Relaxed surfaces of Hf3IrN (Cmcm)

Miller indices refer to the conventional cell with roughly a = 3.3 Å, b = 11.5 Å, c = 8.8 Å. A slab's termination, or an adsorbate's site, needn't be the most stable one. Unless it was free, the lattice is the bulk crystal's, which may come from another functional.

A (130) slab (24 Hf, 8 Ir and 8 N atoms), relaxed in RPBE:
40
Lattice="7.6122 0 0 0 8.8446 0 0 0 23.6942" pbc="T T F"
Ir 2.365 6.633 7.657
Hf 5.036 6.633 7.753
Hf 0.146 4.91 7.919
Hf 0.146 8.357 7.919
N 5.554 4.434 8.072
N 5.554 8.833 8.072
Hf 3.32 0.493 8.407
Hf 3.32 3.93 8.407
Hf 5.988 2.211 8.511
Ir 1.161 2.211 8.706
Ir 0.114 6.633 9.932
Hf 2.928 6.633 10.187
Hf 5.618 4.934 10.369
Hf 5.618 8.333 10.369
N 3.396 0.014 10.573
N 3.396 4.409 10.573
Hf 1.17 0.504 10.859
Hf 1.17 3.919 10.859
Hf 3.897 2.211 11.015
Ir 6.631 2.211 11.144
Ir 5.603 6.633 12.55
Hf 0.725 6.633 12.679
Hf 3.452 4.926 12.836
Hf 3.452 8.341 12.836
N 1.226 4.436 13.121
N 1.226 8.831 13.121
Hf 6.616 0.512 13.325
Hf 6.616 3.911 13.325
Hf 1.693 2.211 13.507
Ir 4.508 2.211 13.762
Ir 3.461 6.633 14.988
Hf 6.246 6.633 15.183
Hf 1.302 4.915 15.287
Hf 1.302 8.352 15.287
N 6.68 0.012 15.622
N 6.68 4.41 15.622
Hf 4.475 0.488 15.775
Hf 4.475 3.935 15.775
Hf 7.199 2.211 15.941
Ir 2.257 2.211 16.038

A (130) slab with H added as an adsorbate (1 H, 24 Hf, 8 Ir and 8 N atoms), relaxed in RPBE with the first 20 atoms held:
41
Lattice="7.6122 0 0 0 8.8446 0 0 0 23.6942" pbc="T T F"
Ir 2.365 6.633 6.407
Hf 5.036 6.633 6.503
Hf 0.146 4.91 6.669
Hf 0.146 8.357 6.669
N 5.554 4.434 6.822
N 5.554 8.833 6.822
Hf 3.32 0.493 7.157
Hf 3.32 3.93 7.157
Hf 5.988 2.211 7.261
Ir 1.161 2.211 7.456
Ir 0.114 6.633 8.682
Hf 2.928 6.633 8.937
Hf 5.618 4.934 9.119
Hf 5.618 8.333 9.119
N 3.396 0.014 9.323
N 3.396 4.409 9.323
Hf 1.17 0.504 9.609
Hf 1.17 3.919 9.609
Hf 3.897 2.211 9.765
Ir 6.631 2.211 9.894
Ir 5.615 6.633 11.3
Hf 0.732 6.633 11.443
Hf 3.458 4.928 11.581
Hf 3.458 8.339 11.581
N 1.241 4.433 11.88
N 1.241 8.833 11.88
Hf 6.627 0.5 12.089
Hf 6.627 3.923 12.089
Hf 1.698 2.211 12.261
Ir 4.511 2.212 12.487
Ir 3.495 6.633 13.701
Hf 6.28 6.634 13.956
Hf 1.308 4.945 14.058
Hf 1.308 8.322 14.058
N 6.662 0.039 14.366
N 6.662 4.383 14.365
Hf 4.472 0.492 14.512
Hf 4.473 3.931 14.512
Hf 7.206 2.211 14.699
Ir 2.238 2.211 14.785
H 0.481 6.634 15.016

A (130) slab with H added as an adsorbate (1 H, 24 Hf, 8 Ir and 8 N atoms), relaxed in RPBE with the first 20 atoms held:
41
Lattice="7.6122 0 0 0 8.8446 0 0 0 23.6942" pbc="T T F"
Ir 2.365 6.633 6.407
Hf 5.036 6.633 6.503
Hf 0.146 4.91 6.669
Hf 0.146 8.357 6.669
N 5.554 4.434 6.822
N 5.554 8.833 6.822
Hf 3.32 0.493 7.157
Hf 3.32 3.93 7.157
Hf 5.988 2.211 7.261
Ir 1.161 2.211 7.456
Ir 0.114 6.633 8.682
Hf 2.928 6.633 8.937
Hf 5.618 4.934 9.119
Hf 5.618 8.333 9.119
N 3.396 0.014 9.323
N 3.396 4.409 9.323
Hf 1.17 0.504 9.609
Hf 1.17 3.919 9.609
Hf 3.897 2.211 9.765
Ir 6.631 2.211 9.894
Ir 5.613 6.634 11.291
Hf 0.731 6.633 11.436
Hf 3.457 4.928 11.6
Hf 3.457 8.338 11.6
N 1.225 4.438 11.871
N 1.225 8.829 11.871
Hf 6.612 0.512 12.08
Hf 6.612 3.911 12.08
Hf 1.685 2.211 12.227
Ir 4.509 2.211 12.514
Ir 3.454 6.633 13.751
Hf 6.21 6.633 13.922
Hf 1.307 4.902 14.044
Hf 1.308 8.365 14.045
N 6.682 0 14.366
N 6.681 4.422 14.367
Hf 4.486 0.512 14.548
Hf 4.485 3.91 14.548
Hf 7.202 2.212 14.689
Ir 2.254 2.21 14.751
H 5.356 2.21 15.681

A (130) slab with H added as an adsorbate (1 H, 24 Hf, 8 Ir and 8 N atoms), relaxed in RPBE with the first 20 atoms held:
41
Lattice="7.6122 0 0 0 8.8446 0 0 0 23.6942" pbc="T T F"
Ir 2.365 6.633 6.407
Hf 5.036 6.633 6.503
Hf 0.146 4.91 6.669
Hf 0.146 8.357 6.669
N 5.554 4.434 6.822
N 5.554 8.833 6.822
Hf 3.32 0.493 7.157
Hf 3.32 3.93 7.157
Hf 5.988 2.211 7.261
Ir 1.161 2.211 7.456
Ir 0.114 6.633 8.682
Hf 2.928 6.633 8.937
Hf 5.618 4.934 9.119
Hf 5.618 8.333 9.119
N 3.396 0.014 9.323
N 3.396 4.409 9.323
Hf 1.17 0.504 9.609
Hf 1.17 3.919 9.609
Hf 3.897 2.211 9.765
Ir 6.631 2.211 9.894
Ir 5.576 6.633 11.338
Hf 0.715 6.633 11.42
Hf 3.45 4.912 11.569
Hf 3.45 8.355 11.569
N 1.235 4.44 11.867
N 1.235 8.827 11.867
Hf 6.627 0.507 12.07
Hf 6.627 3.916 12.07
Hf 1.705 2.211 12.256
Ir 4.524 2.211 12.493
Ir 3.556 6.633 13.756
Hf 1.298 4.899 14.022
Hf 6.298 6.633 13.956
Hf 1.298 8.368 14.022
N 6.713 0.019 14.377
N 6.713 4.403 14.377
Hf 4.506 0.51 14.515
Hf 4.506 3.913 14.515
Hf 7.224 2.211 14.692
Ir 2.278 2.211 14.785
H 2.42 6.633 15.035

A (130) slab with CO added as an adsorbate (1 C, 24 Hf, 8 Ir, 8 N and 1 O atoms), relaxed in RPBE with the first 20 atoms held:
42
Lattice="7.6122 0 0 0 8.8446 0 0 0 23.6942" pbc="T T F"
Ir 2.365 6.633 6.407
Hf 5.036 6.633 6.503
Hf 0.146 4.91 6.669
Hf 0.146 8.357 6.669
N 5.554 4.434 6.822
N 5.554 8.833 6.822
Hf 3.32 0.493 7.157
Hf 3.32 3.93 7.157
Hf 5.988 2.211 7.261
Ir 1.161 2.211 7.456
Ir 0.114 6.633 8.682
Hf 2.928 6.633 8.937
Hf 5.618 4.934 9.119
Hf 5.618 8.333 9.119
N 3.396 0.014 9.323
N 3.396 4.409 9.323
Hf 1.17 0.504 9.609
Hf 1.17 3.919 9.609
Hf 3.897 2.211 9.765
Ir 6.631 2.211 9.894
Ir 5.594 6.633 11.295
Hf 0.719 6.633 11.417
Hf 3.445 4.919 11.59
Hf 3.445 8.348 11.59
N 1.221 4.443 11.863
N 1.22 8.824 11.863
Hf 6.608 0.509 12.066
Hf 6.608 3.913 12.066
Hf 1.659 2.211 12.21
Ir 4.459 2.211 12.568
Ir 3.485 6.634 13.74
Hf 6.259 6.633 13.923
Hf 1.31 4.924 14.023
Hf 1.31 8.343 14.023
N 6.698 4.428 14.356
N 6.698 8.839 14.356
Hf 4.486 0.465 14.558
Hf 7.213 2.211 14.636
Hf 4.486 3.957 14.558
Ir 2.353 2.211 14.978
C 2.547 2.21 16.84
O 2.599 2.209 18.015

A (130) slab with CO added as an adsorbate (1 C, 24 Hf, 8 Ir, 8 N and 1 O atoms), relaxed in RPBE with the first 20 atoms held:
42
Lattice="7.6122 0 0 0 8.8446 0 0 0 23.6942" pbc="T T F"
Ir 2.365 6.633 6.407
Hf 5.036 6.633 6.503
Hf 0.146 4.91 6.669
Hf 0.146 8.357 6.669
N 5.554 4.434 6.822
N 5.554 8.833 6.822
Hf 3.32 0.493 7.157
Hf 3.32 3.93 7.157
Hf 5.988 2.211 7.261
Ir 1.161 2.211 7.456
Ir 0.114 6.633 8.682
Hf 2.928 6.633 8.937
Hf 5.618 4.934 9.119
Hf 5.618 8.333 9.119
N 3.396 0.014 9.323
N 3.396 4.409 9.323
Hf 1.17 0.504 9.609
Hf 1.17 3.919 9.609
Hf 3.897 2.211 9.765
Ir 6.631 2.211 9.894
Ir 5.603 6.633 11.281
Hf 0.741 6.633 11.437
Hf 3.45 4.923 11.591
Hf 3.449 8.343 11.591
N 1.22 4.424 11.879
N 1.219 8.843 11.88
Hf 6.595 0.519 12.055
Hf 6.595 3.903 12.055
Hf 1.668 2.211 12.255
Ir 4.485 2.211 12.566
Ir 3.475 6.633 13.759
Hf 6.26 6.633 13.897
Hf 1.304 4.87 14.033
Hf 1.304 8.397 14.033
N 6.682 4.45 14.337
N 6.681 8.817 14.337
Hf 4.519 0.381 14.548
Hf 4.519 4.041 14.549
Hf 7.125 2.211 14.696
Ir 2.234 2.211 14.889
C 3.801 2.211 16.001
O 5.154 2.213 16.013
